Relaxed crystal structures

NiFeO(PO4) (C2/c), relaxed in r2SCAN+U:
{"group": "C2/c", "cell": {"a": 7.559, "b": 7.555, "c": 7.137, "beta": 121.1}, "sites": [["Fe", "4b", 0, 0.5, 0], ["Ni", "4c", 0.25, 0.25, 0], ["P", "4e", 0, 0.1225, 0.25], ["O", "4e", 0, 0.6107, 0.25], ["O", "8f", 0.1891, 0.0019, 0.3753], ["O", "8f", 0.0399, 0.2425, 0.102]]}

Fe2(PO4)Cl (Fddd), relaxed in r2SCAN+U:
{"group": "Fddd", "origin": 2, "cell": {"a": 7.332, "b": 7.759, "c": 15.136}, "sites": [["Fe", "16c", 0, 0, 0], ["P", "8b", 0.125, 0.125, 0.625], ["O", "32h", 0.004, 0.0099, 0.6853], ["Cl", "8a", 0.125, 0.125, 0.125]]}

Fe2O(PO4) (C2/c), relaxed in PBE+U:
{"group": "C2/c", "cell": {"a": 7.687, "b": 7.683, "c": 7.344, "beta": 120.92}, "sites": [["Fe", "4b", 0, 0.5, 0], ["Fe", "4c", 0.25, 0.25, 0], ["P", "4e", 0, 0.125, 0.25], ["O", "4e", 0, 0.6098, 0.25], ["O", "8f", 0.1873, 0.0053, 0.3726], ["O", "8f", 0.0374, 0.2432, 0.1026]]}
